Relaxed structures from a DFT study of interstitial C near the interface of SiO2 on the polar faces of 4H-SiC

They can include metastable forms and reference structures, such as a clean host or a free molecule. Learned potentials proposed many of the starting structures, and made any amorphous part.

A periodic cell (C92H8O63Si120, charge +2), relaxed in HSE06:
283
Lattice="11.0972 0 0 -0.4268 11.089 0 -0.8096 0.6209 25.9901" pbc="T T T"
C 4.039 4.625 0.461
C 4.92 1.632 0.641
C 0.922 5.285 0.645
C 3.146 7.623 0.588
C 7.946 1.039 0.729
C 6.138 6.862 0.675
C 8.258 9.026 0.698
C 10.837 0.111 0.764
C 1.872 2.375 0.753
C 9.988 3.043 0.777
C 7.021 3.875 0.755
C 9.156 6.061 0.787
C 0.167 8.288 0.798
C 5.291 9.826 0.764
C 2.306 10.557 0.751
Si 2.689 5.835 1.042
Si 3.614 2.893 1.207
Si 5.725 5.115 1.217
Si 6.58 2.167 1.341
Si 0.58 3.571 1.35
Si 7.834 7.32 1.329
Si 4.856 8.095 1.264
Si 1.882 8.817 1.32
Si 7.022 10.324 1.255
Si 4.017 11.044 1.349
Si 1.445 0.656 1.369
Si 8.721 4.312 1.371
Si -0.251 6.577 1.398
Si 9.966 9.499 1.365
Si 9.618 1.36 1.486
C 2.649 5.812 2.971
C 6.581 2.152 3.237
C 3.61 2.895 3.155
C 0.589 3.597 3.239
C 5.71 5.099 3.151
C 7.855 7.317 3.229
C 4.854 8.068 3.181
C 1.897 8.801 3.225
C 7.018 10.308 3.185
C 4.027 11.03 3.24
C 1.461 0.663 3.256
C 9.586 1.383 3.326
C 8.711 4.353 3.252
C -0.252 6.564 3.264
C 9.989 9.518 3.254
Si 4.349 6.308 3.457
Si 3.175 1.174 3.847
Si 5.298 3.384 3.826
Si 2.306 4.107 3.76
Si 7.424 5.594 3.829
Si 1.461 7.067 3.79
Si 6.58 8.572 3.813
Si 6.163 0.428 3.853
Si 0.196 1.885 3.905
Si 8.289 2.628 3.88
Si 10.426 4.838 3.868
Si 9.567 7.805 3.87
Si 3.597 9.305 3.852
Si 0.61 10.024 3.87
Si 8.718 10.748 3.888
C 4.055 6.196 5.301
C 2.322 4.092 5.701
C 7.494 5.599 5.738
C 1.471 7.084 5.713
C 6.637 8.606 5.73
C 6.176 0.424 5.754
C 3.191 1.184 5.755
C 0.202 1.886 5.784
C 8.304 2.632 5.768
C 5.323 3.399 5.75
C 10.457 4.847 5.755
C 9.587 7.817 5.759
C 3.627 9.308 5.769
C 0.638 10.028 5.769
C 8.746 10.764 5.773
C 4.923 6.513 6.144
Si 1.489 0.668 6.407
Si 9.589 1.397 6.392
Si 6.606 2.127 6.391
Si 3.618 2.893 6.399
Si 0.617 3.599 6.38
Si 8.771 4.342 6.379
Si 2.521 5.765 6.431
Si -0.245 6.582 6.368
Si 7.891 7.343 6.377
Si 1.915 8.805 6.399
Si 10.026 9.539 6.403
Si 7.055 10.326 6.409
Si 4.041 11.059 6.404
Si 5.958 4.96 6.512
Si 5.004 8.344 6.539
C -0.197 6.588 8.24
C 7.876 7.342 8.243
C 1.493 0.677 8.291
C 9.594 1.399 8.26
C 6.598 2.131 8.271
C 3.626 2.895 8.286
C 0.662 3.634 8.253
C 8.751 4.36 8.253
C 5.768 5.1 8.325
C 2.785 5.853 8.268
C 1.92 8.804 8.279
C 10.026 9.542 8.281
C 7.032 10.296 8.297
C 4.049 11.038 8.297
C 4.917 8.12 8.358
Si 9.179 6.119 8.841
Si 7.899 0.928 8.942
Si 1.922 2.404 8.938
Si 10.06 3.107 8.867
Si 7.039 3.833 8.899
Si 4.049 4.6 8.945
Si 1.053 5.348 8.934
Si 6.201 6.851 8.943
Si 3.196 7.593 8.942
Si 0.208 8.31 8.913
Si 8.316 9.06 8.923
Si 2.344 10.536 8.931
Si -0.648 11.273 8.921
Si 4.897 1.665 8.965
Si 5.335 9.843 8.995
C 10.073 3.101 10.717
C 7.009 3.847 10.723
C 9.18 6.128 10.68
C 7.897 0.932 10.841
C 1.925 2.419 10.833
C 4.054 4.62 10.832
C 1.07 5.351 10.824
C 6.186 6.841 10.813
C 3.209 7.575 10.829
C 0.209 8.302 10.793
C 8.31 9.054 10.807
C 2.344 10.533 10.809
C -0.652 11.283 10.803
C 4.896 1.663 10.881
C 5.329 9.808 10.867
Si 8.76 4.362 11.121
Si 1.487 0.684 11.422
Si 5.79 5.099 11.418
Si -0.241 6.571 11.415
Si 7.905 7.309 11.416
Si 1.91 8.809 11.435
Si 10.031 9.552 11.412
Si 9.607 1.433 11.478
Si 6.624 2.165 11.488
Si 3.615 2.91 11.524
Si 0.622 3.627 11.476
Si 2.781 5.853 11.476
Si 4.918 8.074 11.496
Si 7.044 10.293 11.475
Si 4.032 11.014 11.513
C 8.76 4.346 12.837
C 1.492 0.687 13.27
C 5.835 5.088 13.285
C -0.268 6.539 13.305
C 7.92 7.275 13.298
C 1.893 8.804 13.298
C 10.033 9.566 13.271
C 7.039 10.289 13.348
C 9.6 1.46 13.441
C 6.637 2.183 13.405
C 0.58 3.634 13.413
C 2.8 5.867 13.366
C 4.935 8.063 13.421
C 4.03 10.989 13.419
C 3.597 2.931 13.471
Si 7.657 5.442 13.815
Si 8.375 2.888 13.898
Si 10.214 4.8 13.866
Si 4.571 6.305 13.943
Si 1.437 7.081 13.908
Si 9.615 7.823 13.863
Si 0.634 10.056 13.896
Si 6.182 0.434 13.992
Si 3.173 1.156 13.981
Si 0.242 1.881 14.007
Si 5.363 3.422 13.984
Si 6.683 8.533 13.982
Si 8.749 10.781 13.951
Si 2.259 4.205 14.056
Si 3.567 9.222 14.055
C 8.74 4.414 15.152
H 1.273 7.152 15.353
O 9.561 7.952 15.487
O 0.683 10.226 15.532
O 6.057 0.436 15.598
O 2.96 1.039 15.603
O 5.522 3.638 15.606
O 4.805 6.165 15.563
O 7.013 8.565 15.602
O 8.757 10.515 15.573
O 0.442 1.668 15.658
O 1.99 4.496 15.658
O 3.325 8.936 15.658
Si 8.507 9.007 16.147
Si 1.538 0.552 16.236
H 8.722 4.454 16.237
Si 5.184 4.918 16.542
H 10.411 1.791 17.118
Si 2.392 5.138 17.104
O 2.436 6.752 17.089
Si 3.072 8.246 17.127
Si 6.222 0.745 17.165
O 7.455 1.771 17.313
O 3.869 4.57 17.406
O 6.263 5.279 17.676
O 8.761 8.946 17.71
O 4.892 1.459 17.762
O 4.53 8.187 17.798
O 1.223 11.498 17.83
O 6.072 10.4 17.871
O 10.015 1.545 17.961
O 2.071 9.1 18.063
O 1.491 4.579 18.32
Si 8.601 2.158 18.384
O 8.705 3.779 18.502
Si 5.574 9.066 18.647
O 8.94 6.475 18.706
Si 8.384 7.979 18.945
Si 1.468 10.317 18.944
O 6.775 8.066 19.046
Si 4.546 2.215 19.157
O 2.984 2.601 19.271
Si 5.871 5.037 19.273
O 5.471 3.485 19.431
Si 8.688 5.069 19.482
Si 1.873 3.698 19.641
H 4.823 5.936 19.746
O 0.054 10.018 19.652
O 8.153 1.461 19.775
O 4.854 9.555 19.991
O 7.221 5.223 20.146
O 0.523 2.99 20.185
O 2.497 10.649 20.169
O 4.942 1.161 20.306
O 9.041 8.58 20.276
O 9.785 4.844 20.638
Si 4.045 10.757 20.67
Si 10.078 9.69 20.809
O 2.418 4.655 20.861
Si 8.662 1.161 21.268
Si -0.523 3.585 21.278
O 9.232 10.974 21.307
O 9.529 2.454 21.733
O 1.025 6.691 21.751
Si 1.629 5.24 22.149
O -0.249 9.025 22.074
O 7.344 0.929 22.207
O 4.509 10.66 22.224
O 0.398 4.208 22.482
Si 0.161 7.63 22.738
Si 5.616 11.518 23.047
O 9.924 6.799 23.189
O 2.518 5.496 23.485
O 5.214 1.552 23.835
O 1.111 7.903 24.039
O 8.751 4.456 24.101
O 4.127 3.694 24.214
O 9.73 2.034 24.327
O 5.069 5.992 24.3
O 3.914 8.185 24.254
O 6.664 8.25 24.274
O 2.358 10.121 24.314
O 6.154 10.657 24.302
O -0.017 11.259 24.339
O 2.611 1.593 24.375
Si 9.525 5.87 24.433
O 8.704 10.37 24.351
Si 3.672 5.166 24.559
Si 4.073 2.199 24.732
Si 2.412 8.565 24.721
Si 5.302 7.52 24.784
Si 7.302 9.674 24.822
Si 1.484 11.327 24.889
Si 9.614 11.632 24.883
Si 8.757 3.118 25.037
O 7.416 2.136 25.348
O -0.173 5.614 25.252
O 8.517 6.764 25.349
H 0.986 2.999 25.648
H 6.251 4.465 25.651
H -0.658 8.873 25.693
H 4.458 10.474 25.661

A periodic cell (C92H8O63Si120, charge +1, net moment 1 μB), relaxed in HSE06:
283
Lattice="11.0972 0 0 -0.4268 11.089 0 -0.8096 0.6209 25.9901" pbc="T T T"
C 4.045 4.622 0.466
C 4.924 1.626 0.646
C 0.927 5.28 0.645
C 3.149 7.618 0.591
C 7.95 1.032 0.733
C 7.028 3.867 0.747
C 6.143 6.857 0.672
C 8.261 9.022 0.7
C 10.841 0.106 0.767
C 1.878 2.371 0.757
C 9.994 3.037 0.777
C 9.159 6.056 0.789
C 0.17 8.283 0.802
C 5.294 9.819 0.765
C 2.309 10.551 0.756
Si 2.691 5.83 1.054
Si 3.62 2.891 1.218
Si 5.738 5.109 1.226
Si 6.585 2.163 1.348
Si 7.836 7.314 1.335
Si 4.861 8.087 1.278
Si 1.886 8.81 1.33
Si 7.023 10.317 1.265
Si 1.45 0.652 1.376
Si 0.586 3.567 1.357
Si 8.725 4.305 1.374
Si -0.248 6.571 1.404
Si 9.97 9.493 1.372
Si 4.022 11.036 1.359
Si 9.621 1.355 1.492
C 2.643 5.806 2.965
C 5.729 5.093 3.136
C 6.583 2.147 3.24
C 3.616 2.893 3.159
C 0.593 3.592 3.241
C 8.72 4.346 3.25
C 7.857 7.314 3.229
C 4.858 8.05 3.174
C 1.899 8.796 3.23
C 7.018 10.3 3.191
C 4.028 11.019 3.247
C 1.464 0.661 3.26
C 9.589 1.377 3.329
C -0.254 6.561 3.265
C 9.991 9.515 3.258
Si 4.348 6.276 3.506
Si 5.305 3.393 3.833
Si 2.312 4.11 3.77
Si 7.433 5.588 3.833
Si 1.462 7.062 3.804
Si 6.571 8.558 3.822
Si 6.163 0.423 3.859
Si 3.182 1.171 3.852
Si 0.198 1.883 3.909
Si 8.291 2.624 3.884
Si 10.431 4.834 3.873
Si 9.565 7.801 3.876
Si 3.604 9.281 3.864
Si 0.614 10.021 3.875
Si 8.716 10.742 3.894
C 3.996 6.206 5.274
C 2.312 4.099 5.705
C 7.538 5.589 5.735
C 1.41 7.098 5.721
C 6.622 8.598 5.737
C 6.174 0.423 5.757
C 3.195 1.188 5.759
C 0.2 1.887 5.787
C 8.307 2.628 5.77
C 5.334 3.411 5.751
C 10.463 4.844 5.759
C 9.572 7.824 5.762
C 3.622 9.295 5.779
C 0.633 10.036 5.772
C 8.739 10.762 5.778
C 4.937 6.491 6.131
Si 1.491 0.674 6.404
Si 9.588 1.395 6.39
Si 6.601 2.135 6.387
Si 3.623 2.912 6.388
Si 0.625 3.605 6.378
Si 8.781 4.341 6.376
Si 2.535 5.811 6.382
Si -0.265 6.588 6.369
Si 7.882 7.34 6.371
Si 1.903 8.801 6.395
Si 10.021 9.54 6.401
Si 7.044 10.313 6.407
Si 4.04 11.048 6.403
Si 5.961 5.012 6.483
Si 4.979 8.277 6.55
C 2.783 5.865 8.25
C -0.206 6.59 8.244
C 7.874 7.343 8.245
C 1.494 0.681 8.292
C 9.594 1.401 8.261
C 6.599 2.133 8.271
C 3.628 2.903 8.282
C 0.662 3.637 8.254
C 8.753 4.359 8.256
C 5.778 5.102 8.322
C 1.917 8.808 8.281
C 10.024 9.545 8.283
C 7.031 10.298 8.3
C 4.049 11.041 8.3
C 4.918 8.134 8.383
Si 9.175 6.12 8.839
Si 7.898 0.93 8.936
Si 1.926 2.411 8.931
Si 10.062 3.111 8.863
Si 7.034 3.841 8.892
Si 4.053 4.615 8.924
Si 1.059 5.356 8.918
Si 6.195 6.852 8.94
Si 3.199 7.595 8.937
Si 0.207 8.311 8.909
Si 8.313 9.061 8.918
Si 2.344 10.538 8.927
Si -0.648 11.276 8.917
Si 4.896 1.671 8.956
Si 5.333 9.845 8.997
C 10.073 3.103 10.718
C 7.01 3.849 10.723
C 9.177 6.13 10.682
C 7.898 0.935 10.84
C 1.926 2.422 10.831
C 4.054 4.626 10.824
C 1.071 5.355 10.818
C 6.186 6.844 10.816
C 3.208 7.58 10.831
C 0.208 8.306 10.794
C 8.31 9.057 10.808
C 2.345 10.536 10.81
C -0.651 11.285 10.804
C 4.896 1.668 10.88
C 5.33 9.817 10.873
Si 8.758 4.364 11.117
Si 1.488 0.688 11.417
Si 5.79 5.102 11.41
Si -0.241 6.573 11.408
Si 7.904 7.311 11.412
Si 1.91 8.812 11.431
Si 10.03 9.555 11.407
Si 9.607 1.437 11.472
Si 6.625 2.169 11.481
Si 3.616 2.917 11.513
Si 0.623 3.632 11.467
Si 2.781 5.857 11.467
Si 4.918 8.079 11.49
Si 7.044 10.297 11.472
Si 4.032 11.02 11.509
C 8.761 4.349 12.835
C 1.492 0.691 13.269
C 5.835 5.09 13.283
C -0.267 6.542 13.302
C 7.921 7.279 13.299
C 1.893 8.808 13.298
C 10.034 9.569 13.271
C 9.601 1.463 13.44
C 6.638 2.185 13.404
C 0.581 3.637 13.412
C 2.801 5.87 13.363
C 4.935 8.067 13.421
C 7.04 10.292 13.35
C 4.03 10.995 13.42
C 3.598 2.935 13.467
Si 7.658 5.445 13.81
Si 8.375 2.891 13.894
Si 10.214 4.803 13.861
Si 4.571 6.308 13.937
Si 1.438 7.083 13.902
Si 9.616 7.825 13.859
Si 0.634 10.059 13.892
Si 8.75 10.785 13.948
Si 6.183 0.437 13.988
Si 3.173 1.162 13.977
Si 0.242 1.885 14.002
Si 5.363 3.425 13.978
Si 2.261 4.209 14.049
Si 6.683 8.536 13.979
Si 3.567 9.226 14.05
C 8.741 4.417 15.15
H 1.275 7.154 15.348
O 9.563 7.955 15.486
O 0.685 10.229 15.531
O 6.06 0.438 15.597
O 2.959 1.046 15.602
O 5.519 3.639 15.604
O 4.803 6.168 15.561
O 7.014 8.568 15.603
O 8.759 10.519 15.574
O 0.44 1.67 15.658
O 1.995 4.497 15.657
O 3.326 8.944 15.659
Si 8.508 9.009 16.142
Si 1.537 0.556 16.23
H 8.722 4.457 16.234
Si 5.185 4.92 16.536
H 10.404 1.782 17.103
Si 2.395 5.141 17.099
O 2.438 6.755 17.091
Si 3.073 8.25 17.121
Si 6.221 0.75 17.161
O 7.453 1.776 17.317
O 3.873 4.576 17.408
O 6.265 5.281 17.671
O 8.761 8.947 17.706
O 4.89 1.463 17.757
O 4.531 8.19 17.797
O 1.223 11.499 17.827
O 6.07 10.407 17.874
O 10.016 1.549 17.953
O 2.074 9.102 18.064
O 1.494 4.585 18.318
Si 8.603 2.158 18.384
O 8.705 3.779 18.507
Si 5.573 9.07 18.645
O 8.939 6.476 18.707
Si 8.384 7.982 18.942
Si 1.469 10.32 18.942
O 6.775 8.071 19.045
Si 4.545 2.218 19.153
O 2.983 2.605 19.27
Si 5.87 5.039 19.267
O 5.47 3.487 19.429
Si 8.687 5.071 19.485
Si 1.873 3.705 19.64
H 4.823 5.939 19.74
O 0.057 10.018 19.653
O 8.16 1.458 19.774
O 4.852 9.556 19.99
O 7.218 5.226 20.143
O 0.522 2.997 20.179
O 2.499 10.655 20.167
O 4.943 1.163 20.299
O 9.042 8.583 20.273
O 9.783 4.847 20.641
Si 4.047 10.761 20.672
Si 10.081 9.688 20.812
O 2.42 4.657 20.861
Si 8.664 1.16 21.271
Si -0.521 3.587 21.279
O 9.236 10.973 21.306
O 9.532 2.454 21.728
O 1.025 6.687 21.753
O -0.248 9.017 22.072
O 7.344 0.93 22.203
Si 1.635 5.238 22.156
O 4.513 10.667 22.222
O 0.404 4.204 22.48
Si 0.163 7.624 22.747
Si 5.619 11.52 23.054
O 9.924 6.793 23.189
O 2.524 5.492 23.488
O 5.217 1.556 23.835
O 1.115 7.9 24.039
O 8.759 4.446 24.097
O 4.122 3.688 24.213
O 9.735 2.026 24.324
O 5.069 5.99 24.293
O 3.915 8.18 24.251
O 6.663 8.251 24.269
O 2.357 10.114 24.314
O 6.16 10.655 24.298
O -0.013 11.255 24.341
O 2.617 1.583 24.376
Si 9.524 5.863 24.439
O 8.706 10.367 24.351
Si 3.676 5.162 24.571
Si 4.074 2.196 24.743
Si 2.416 8.56 24.732
Si 5.304 7.516 24.79
Si 7.305 9.67 24.829
Si 1.488 11.32 24.898
Si 9.618 11.626 24.891
Si 8.764 3.11 25.043
O -0.172 5.615 25.25
O 7.425 2.124 25.349
O 8.508 6.753 25.347
H 6.264 4.449 25.644
H 0.993 2.995 25.652
H -0.655 8.869 25.697
H 4.46 10.472 25.663

A periodic cell (C92H8O63Si120, net moment 2 μB), relaxed in HSE06:
283
Lattice="11.0972 0 0 -0.4268 11.089 0 -0.8096 0.6209 25.9901" pbc="T T T"
C 4.078 4.614 0.468
C 4.954 1.622 0.646
C 3.183 7.612 0.611
C 7.998 1.01 0.728
C 7.096 3.834 0.681
C 0.985 5.28 0.708
C 6.177 6.845 0.667
C 8.293 9.006 0.697
C 10.875 0.091 0.771
C 1.912 2.362 0.768
C 10.052 3.023 0.792
C 9.203 6.044 0.804
C 0.202 8.271 0.813
C 5.327 9.811 0.77
C 2.339 10.543 0.767
Si 2.761 5.834 1.134
Si 3.65 2.888 1.23
Si 5.805 5.069 1.175
Si 6.633 2.147 1.326
Si 7.867 7.299 1.342
Si 4.895 8.078 1.298
Si 7.057 10.3 1.277
Si 1.481 0.645 1.389
Si 0.637 3.561 1.394
Si 8.77 4.287 1.371
Si -0.208 6.564 1.437
Si 1.914 8.802 1.35
Si 9.998 9.48 1.381
Si 4.054 11.032 1.364
Si 9.66 1.341 1.504
C 5.825 5.016 3.029
C 2.76 5.832 3.079
C 6.63 2.114 3.213
C 3.642 2.893 3.163
C 8.771 4.325 3.244
C 7.88 7.298 3.231
C 4.884 8.053 3.183
C 1.916 8.795 3.243
C 7.046 10.279 3.197
C 4.05 11.024 3.242
C 1.486 0.657 3.267
C 9.626 1.365 3.338
C 0.652 3.599 3.272
C -0.209 6.556 3.289
C 10.01 9.504 3.263
Si 4.539 6.242 3.565
Si 5.35 3.353 3.803
Si 2.374 4.137 3.828
Si 7.469 5.557 3.814
Si 6.581 8.538 3.841
Si 6.189 0.404 3.856
Si 3.2 1.177 3.858
Si 0.231 1.887 3.925
Si 8.322 2.609 3.882
Si 10.469 4.827 3.888
Si 1.51 7.063 3.856
Si 9.583 7.788 3.888
Si 3.616 9.294 3.872
Si 0.625 10.018 3.886
Si 8.734 10.73 3.902
C 4.816 5.95 5.296
C 5.363 3.277 5.719
C 7.536 5.552 5.721
C 6.179 0.387 5.753
C 3.173 1.224 5.761
C 0.208 1.905 5.8
C 8.317 2.612 5.767
C 2.361 4.177 5.754
C 10.47 4.843 5.77
C 1.383 7.118 5.755
C 9.535 7.816 5.771
C 6.546 8.55 5.753
C 3.559 9.418 5.769
C 0.6 10.049 5.78
C 8.718 10.749 5.784
C 4.061 6.743 6.104
Si 5.892 4.945 6.321
Si 1.481 0.683 6.408
Si 9.589 1.387 6.387
Si 6.619 2.082 6.377
Si 3.63 2.927 6.385
Si 0.655 3.632 6.39
Si 8.78 4.333 6.371
Si -0.284 6.592 6.377
Si 7.83 7.31 6.36
Si 1.878 8.828 6.396
Si 9.996 9.532 6.403
Si 7.016 10.265 6.404
Si 4.021 11.097 6.397
Si 2.548 5.893 6.516
Si 4.835 8.293 6.506
C 5.707 5.13 8.199
C 7.84 7.34 8.237
C 1.473 0.685 8.299
C 9.574 1.396 8.261
C 6.581 2.132 8.263
C 3.608 2.909 8.286
C 0.633 3.639 8.271
C 8.726 4.36 8.252
C -0.243 6.591 8.259
C 1.89 8.816 8.29
C 9.998 9.543 8.289
C 7.006 10.295 8.3
C 4.026 11.056 8.301
C 2.685 5.856 8.377
C 4.874 8.146 8.364
Si 6.982 3.869 8.832
Si 9.138 6.125 8.833
Si 7.874 0.929 8.926
Si 4.875 1.679 8.949
Si 1.903 2.417 8.932
Si 10.032 3.108 8.858
Si 4.01 4.63 8.913
Si 6.142 6.856 8.882
Si 0.18 8.311 8.912
Si 8.282 9.055 8.911
Si 2.323 10.543 8.927
Si -0.671 11.274 8.915
Si 0.999 5.351 8.969
Si 3.163 7.596 8.955
Si 5.304 9.842 8.981
C 10.037 3.104 10.718
C 6.965 3.866 10.682
C 9.14 6.135 10.68
C 7.868 0.939 10.835
C 1.895 2.427 10.838
C 4.023 4.63 10.823
C 6.145 6.845 10.784
C 3.172 7.59 10.849
C 0.177 8.307 10.802
C 8.278 9.059 10.805
C 2.316 10.542 10.815
C -0.68 11.287 10.806
C 4.866 1.673 10.877
C 1.016 5.352 10.86
C 5.298 9.821 10.867
Si 8.716 4.367 11.096
Si 1.459 0.692 11.417
Si 5.754 5.111 11.392
Si -0.285 6.577 11.418
Si 7.861 7.313 11.393
Si 1.877 8.819 11.436
Si 9.998 9.556 11.404
Si 9.575 1.438 11.464
Si 6.592 2.182 11.456
Si 3.587 2.923 11.506
Si 0.583 3.63 11.477
Si 2.744 5.86 11.464
Si 4.885 8.082 11.476
Si 7.012 10.301 11.461
Si 4.005 11.025 11.502
C 8.722 4.351 12.819
C 1.46 0.694 13.274
C 5.801 5.096 13.271
C -0.306 6.547 13.314
C 7.882 7.283 13.289
C 1.859 8.813 13.307
C 9.999 9.573 13.273
C 7.008 10.297 13.344
C 9.567 1.466 13.439
C 6.605 2.194 13.386
C 0.545 3.637 13.424
C 2.767 5.873 13.366
C 4.904 8.072 13.415
C 4.001 11 13.419
C 3.566 2.939 13.467
Si 7.621 5.45 13.795
Si 8.339 2.895 13.88
Si 10.174 4.805 13.853
Si 4.539 6.313 13.927
Si 1.403 7.086 13.904
Si 9.576 7.83 13.856
Si 0.601 10.062 13.894
Si 8.715 10.79 13.942
Si 6.155 0.446 13.974
Si 3.143 1.166 13.973
Si 0.208 1.886 14.005
Si 5.332 3.431 13.964
Si 2.23 4.212 14.047
Si 6.648 8.541 13.97
Si 3.539 9.231 14.044
C 8.7 4.42 15.137
H 1.248 7.154 15.352
O 9.52 7.958 15.485
O 0.654 10.229 15.537
O 6.051 0.457 15.589
O 2.932 1.05 15.602
O 5.496 3.644 15.594
O 4.779 6.175 15.554
O 6.977 8.577 15.6
O 8.724 10.527 15.572
O 0.409 1.669 15.664
O 1.975 4.499 15.661
O 3.31 8.952 15.659
Si 8.471 9.018 16.136
Si 1.512 0.558 16.229
H 8.681 4.46 16.221
Si 5.168 4.927 16.523
H 10.384 1.779 17.084
Si 2.382 5.149 17.095
O 2.425 6.763 17.094
Si 3.061 8.257 17.118
Si 6.206 0.761 17.152
O 7.437 1.786 17.328
O 3.86 4.586 17.406
O 4.874 1.474 17.747
O 6.251 5.287 17.658
O 8.734 8.959 17.702
O 4.518 8.197 17.798
O 1.208 11.503 17.828
O 10.005 1.562 17.946
O 6.051 10.418 17.869
O 2.069 9.109 18.07
O 1.483 4.596 18.319
Si 8.595 2.168 18.386
O 8.696 3.79 18.511
Si 5.558 9.081 18.644
O 8.926 6.49 18.712
Si 8.37 7.997 18.942
Si 1.463 10.329 18.943
Si 4.532 2.228 19.142
O 6.76 8.084 19.05
O 2.969 2.609 19.262
Si 5.857 5.049 19.252
O 5.455 3.498 19.419
Si 8.675 5.082 19.487
Si 1.865 3.714 19.637
H 4.811 5.951 19.725
O 0.055 10.019 19.657
O 8.167 1.466 19.779
O 4.841 9.569 19.991
O 7.201 5.235 20.135
O 0.511 3.013 20.178
O 2.492 10.67 20.168
O 4.938 1.176 20.288
O 9.03 8.6 20.27
O 9.77 4.86 20.645
Si 4.042 10.778 20.674
Si 10.08 9.691 20.818
O 2.426 4.661 20.854
Si 8.67 1.169 21.278
Si -0.526 3.606 21.285
O 9.246 10.985 21.311
O 9.532 2.469 21.733
O 1.049 6.701 21.745
O -0.249 9.012 22.071
O 7.349 0.937 22.203
Si 1.651 5.25 22.154
O 4.513 10.692 22.222
O 0.411 4.223 22.474
Si 0.194 7.631 22.755
Si 5.632 11.522 23.066
O 9.977 6.78 23.213
O 2.542 5.499 23.479
O 5.249 1.562 23.859
O 1.154 7.916 24.032
O 8.848 4.436 24.12
O 4.113 3.682 24.201
O 9.817 2.018 24.324
O 5.084 5.981 24.289
O 3.945 8.171 24.253
O 6.696 8.236 24.263
O 2.405 10.108 24.337
O 8.725 10.369 24.345
O 6.178 10.631 24.283
O 0.02 11.211 24.349
O 2.638 1.567 24.376
Si 9.597 5.859 24.477
Si 3.686 5.16 24.576
Si 4.087 2.196 24.753
Si 5.334 7.506 24.793
Si 2.453 8.553 24.754
Si 7.33 9.659 24.831
Si 1.518 11.305 24.915
Si 9.656 11.61 24.899
Si 8.843 3.092 25.059
O 7.518 2.076 25.343
O -0.095 5.647 25.293
O 8.56 6.745 25.36
H 6.37 4.385 25.583
H 1.014 2.992 25.664
H -0.625 8.85 25.708
H 4.493 10.465 25.669
